Relaxed structures: In0.0625Al0.9375As/AlAs0.125Sb0.875 on InP(001)

Each layer is strained to the substrate's lattice, and an alloy is one quasirandom cell.

A superlattice of the two layers (Al46As28In2Sb20), relaxed in r2SCAN:
96
Lattice="8.3226 0 0 0 8.3226 0 0 0 35.4001" pbc="T T T"
Al 4.155 0.093 0.645
Al 4.135 4.066 0.602
In 8.319 0.003 0.71
Al 0.026 4.148 0.698
As 6.218 4.141 2.013
As 2.192 0.02 2.142
As 6.123 0.02 2.134
As 2.105 4.14 2.06
Al 2.116 6.23 3.436
Al 6.203 6.222 3.419
Al 2.097 2.093 3.474
Al 6.224 2.102 3.457
As 4.165 2.095 4.841
As 8.318 2.083 4.807
As 4.164 6.229 4.83
As 8.318 6.241 4.764
Al 4.162 4.164 6.186
Al 8.321 4.17 6.165
Al 4.164 8.321 6.187
Al 8.32 8.315 6.167
As 2.087 4.166 7.529
As 6.235 4.166 7.529
As 2.076 8.32 7.553
As 6.246 8.32 7.554
Al 2.093 2.098 8.906
Al 6.23 2.097 8.902
Al 2.094 6.226 8.91
Al 6.229 6.228 8.906
As 8.32 2.182 10.223
As 8.32 6.143 10.224
As 4.165 2.085 10.304
As 4.165 6.239 10.303
In 8.322 0 11.679
Al 4.17 4.165 11.691
Al 8.315 4.163 11.688
Al 4.164 8.32 11.679
As 2.08 4.166 13.051
As 6.244 4.166 13.095
As 2.18 8.319 13.132
As 6.145 8.319 13.141
Al 2.099 2.097 14.434
Al 6.226 2.076 14.472
Al 2.09 6.227 14.452
Al 6.233 6.249 14.489
As 0.022 2.059 15.797
As 4.143 2.08 15.832
As 4.142 6.247 15.841
As 0.02 6.263 15.845
Al 0.098 0.027 17.249
Al 4.07 0.005 17.224
Al 0.01 4.136 17.16
Al 4.154 4.161 17.167
As 2.101 0.033 18.731
Sb 6.23 0.027 18.741
Sb 2.088 4.141 18.763
Sb 6.236 4.129 18.752
Al 2.086 6.358 20.189
Al 2.172 1.98 20.292
Al 6.245 6.243 20.29
Al 6.135 2.072 20.393
Sb 0.018 2.063 21.842
As 4.129 2.06 21.839
Sb 0.031 6.259 21.839
Sb 4.137 6.253 21.84
Al 4.158 0.099 23.348
Al 4.143 4.054 23.33
Al 0 0 23.45
Al 0.016 4.16 23.427
Sb 2.104 0.012 24.999
Sb 6.215 0.013 24.995
Sb 2.106 4.146 25.004
Sb 6.218 4.147 24.999
Al 2.078 2.076 26.609
Al 6.248 2.062 26.626
Al 2.092 6.244 26.593
Al 6.231 6.26 26.609
Sb 4.15 2.043 28.208
Sb 0.016 2.053 28.226
Sb 0.014 6.268 28.231
Sb 4.149 6.282 28.213
Al 4.162 4.161 29.734
Al 0.002 4.145 29.802
Al 0.108 0.019 29.904
Al 4.066 0.004 29.877
As 2.107 0.032 31.393
Sb 6.23 0.025 31.394
Sb 2.12 4.141 31.362
Sb 6.204 4.128 31.365
Al 2.112 6.338 32.824
Al 2.202 1.998 32.931
Al 6.219 6.227 32.928
Al 6.104 2.085 33.034
Sb 0.019 2.152 34.41
Sb 0.034 6.163 34.421
As 4.126 2.058 34.522
Sb 4.134 6.262 34.512
